Relaxed structures: Pm-3m Ca3BiN(110) on Fm-3m K2PdCl6(110)

2 cells of Ca3BiN(110) on 1 of K2PdCl6(110), with [1-10] along [1-10]; the film is strained by −1.4% and −1.4% in the plane and +0.7% along its normal. The learned potential PET-MAD placed the film on the substrate, for up to three pairs of terminations. DFT then relaxed up to 6 Å on each side of the interface, with the rest of the substrate held and the rest of the film rigid, and the same atoms of each slab alone.

The interface (14 Bi, 42 Ca, 42 Cl, 14 K, 14 N and 7 Pd atoms), relaxed in r2SCAN+rVV10:
133
Lattice="6.8025 0 0 0 9.6202 0 0 0 64" pbc="T T F"
Cl 1.656 9.618 7.425
Cl 5.132 9.614 7.434
Pd 6.799 0.001 9.03
Cl 6.799 2.328 9.041
Cl 6.799 7.295 9.052
K 3.401 2.217 9.215
K 3.4 7.41 9.213
Cl 1.621 0.005 10.71
Cl 5.181 0.003 10.712
Cl 1.77 4.808 10.77
Cl 5.024 4.808 10.763
Pd 3.4 4.81 12.435
K 6.802 2.396 12.451
Cl 3.398 2.49 12.461
Cl 3.401 7.13 12.457
K 6.802 7.227 12.452
Cl 1.76 4.81 14.082
Cl 5.043 4.81 14.082
Cl 1.642 0 14.2
Cl 5.161 0 14.2
Pd 0 0 15.842
Cl 0 2.322 15.842
K 3.401 2.405 15.842
K 3.401 7.215 15.842
Cl 0 7.299 15.842
Cl 1.642 0 17.483
Cl 5.161 0 17.483
Cl 1.76 4.81 17.601
Cl 5.043 4.81 17.601
K 0 2.405 19.243
Cl 3.401 2.488 19.243
Pd 3.401 4.81 19.243
Cl 3.401 7.132 19.243
K 0 7.215 19.243
Cl 1.76 4.81 20.885
Cl 5.043 4.81 20.885
Cl 1.642 0 21.003
Cl 5.161 0 21.003
Pd 0 0 22.644
Cl 0 2.322 22.644
K 3.401 2.405 22.644
K 3.401 7.215 22.644
Cl 0 7.299 22.644
Cl 1.642 0 24.286
Cl 5.161 0 24.286
Cl 1.76 4.81 24.404
Cl 5.043 4.81 24.404
K 6.76 2.403 25.928
K 0.012 7.19 25.866
Cl 3.347 2.485 26.032
Cl 3.455 7.156 26.028
Pd 3.402 4.823 26.07
Cl 1.726 4.867 27.732
Cl 5.076 4.785 27.763
Cl 1.423 9.27 28.049
Cl 5.122 0.216 28.089
K 3.27 2.412 29.12
K 3.449 7.188 29.147
Pd 6.697 9.479 29.716
Cl 0.674 2.882 30.484
Cl 1.47 8.664 31.254
Cl 5.033 0.356 31.423
Cl 4.958 5.551 31.587
Ca 6.176 3.152 32.695
Ca 6.16 7.77 32.764
Ca 4.212 0.631 34.111
Ca 4.159 5.464 34.174
N 4.481 3.036 34.464
N 4.489 7.871 34.513
Bi 0.85 0.669 34.629
Bi 0.879 5.464 34.612
Ca 2.643 3.041 36.003
Ca 2.645 7.881 36.023
Ca 6.018 3.064 36.187
Ca 6.029 7.866 36.208
Ca 0.988 0.653 37.899
Bi 4.368 0.653 37.941
Ca 0.995 5.459 37.871
Bi 4.365 5.458 37.943
N 0.979 3.052 37.952
N 0.982 7.868 37.96
Ca 2.684 3.055 39.627
Ca 6.085 3.055 39.627
Ca 2.684 7.865 39.627
Ca 6.085 7.865 39.627
Bi 0.983 0.65 41.363
Ca 4.385 0.65 41.363
N 4.385 3.055 41.363
Bi 0.983 5.46 41.363
Ca 4.385 5.46 41.363
N 4.385 7.865 41.363
Ca 2.684 3.055 43.099
Ca 6.085 3.055 43.099
Ca 2.684 7.865 43.099
Ca 6.085 7.865 43.099
Ca 0.983 0.65 44.835
Bi 4.385 0.65 44.835
N 0.983 3.055 44.835
Ca 0.983 5.46 44.835
Bi 4.385 5.46 44.835
N 0.983 7.865 44.835
Ca 2.684 3.055 46.571
Ca 6.085 3.055 46.571
Ca 2.684 7.865 46.571
Ca 6.085 7.865 46.571
Bi 0.983 0.65 48.306
Ca 4.385 0.65 48.306
N 4.385 3.055 48.306
Bi 0.983 5.46 48.306
Ca 4.385 5.46 48.306
N 4.385 7.865 48.306
Ca 2.684 3.055 50.042
Ca 6.085 3.055 50.042
Ca 2.684 7.865 50.042
Ca 6.085 7.865 50.042
Bi 4.338 0.651 51.745
N 0.988 3.055 51.739
Bi 4.338 5.461 51.745
N 0.988 7.865 51.739
Ca 0.996 0.651 51.761
Ca 0.996 5.461 51.761
Ca 6.006 3.055 53.364
Ca 6.006 7.865 53.364
Ca 2.597 3.056 53.639
Ca 2.597 7.866 53.639
Bi 0.905 0.653 55.185
N 4.534 3.055 55.203
Bi 0.905 5.463 55.185
N 4.534 7.865 55.203
Ca 4.209 0.652 55.259
Ca 4.209 5.462 55.259
Ca 6.26 3.058 56.568
Ca 6.26 7.869 56.568

The strained slab of Pm-3m Ca3BiN(110) alone (14 Bi, 42 Ca and 14 N atoms), relaxed in r2SCAN+rVV10:
70
Lattice="6.8025 0 0 0 9.6202 0 0 0 38.4" pbc="T T F"
Ca 6.278 3.069 7.466
Ca 6.279 7.879 7.466
Bi 0.899 0.664 8.838
Ca 4.215 0.663 8.774
N 4.545 3.068 8.823
Bi 0.899 5.474 8.838
Ca 4.215 5.474 8.774
N 4.545 7.878 8.822
Ca 2.588 3.068 10.393
Ca 2.588 7.878 10.393
Ca 5.999 3.068 10.662
Ca 5.999 7.878 10.662
Ca 0.987 0.663 12.273
Bi 4.331 0.663 12.259
N 0.979 3.068 12.268
Ca 0.987 5.473 12.272
Bi 4.331 5.473 12.259
N 0.979 7.878 12.268
Ca 2.676 3.068 13.992
Ca 6.077 3.068 13.992
Ca 2.676 7.878 13.992
Ca 6.077 7.878 13.992
Bi 0.976 0.663 15.728
Ca 4.377 0.663 15.728
N 4.377 3.068 15.728
Bi 0.976 5.473 15.728
Ca 4.377 5.473 15.728
N 4.377 7.878 15.728
Ca 2.676 3.068 17.464
Ca 6.077 3.068 17.464
Ca 2.676 7.878 17.464
Ca 6.077 7.878 17.464
Ca 0.976 0.663 19.2
Bi 4.377 0.663 19.2
N 0.976 3.068 19.2
Ca 0.976 5.473 19.2
Bi 4.377 5.473 19.2
N 0.976 7.878 19.2
Ca 2.676 3.068 20.936
Ca 6.077 3.068 20.936
Ca 2.676 7.878 20.936
Ca 6.077 7.878 20.936
Bi 0.976 0.663 22.672
Ca 4.377 0.663 22.672
N 4.377 3.068 22.672
Bi 0.976 5.473 22.672
Ca 4.377 5.473 22.672
N 4.377 7.878 22.672
Ca 2.676 3.068 24.407
Ca 6.077 3.068 24.407
Ca 2.676 7.878 24.407
Ca 6.077 7.878 24.407
Ca 0.988 0.664 26.126
Bi 4.33 0.664 26.11
N 0.98 3.068 26.105
Ca 0.988 5.474 26.126
Bi 4.33 5.474 26.11
N 0.98 7.878 26.105
Ca 5.998 3.068 27.729
Ca 5.998 7.878 27.729
Ca 2.589 3.069 28.004
Ca 2.589 7.879 28.004
Bi 0.897 0.666 29.55
Ca 4.201 0.665 29.624
N 4.527 3.068 29.568
Bi 0.897 5.476 29.55
Ca 4.201 5.475 29.624
N 4.527 7.878 29.568
Ca 6.252 3.071 30.933
Ca 6.252 7.881 30.933
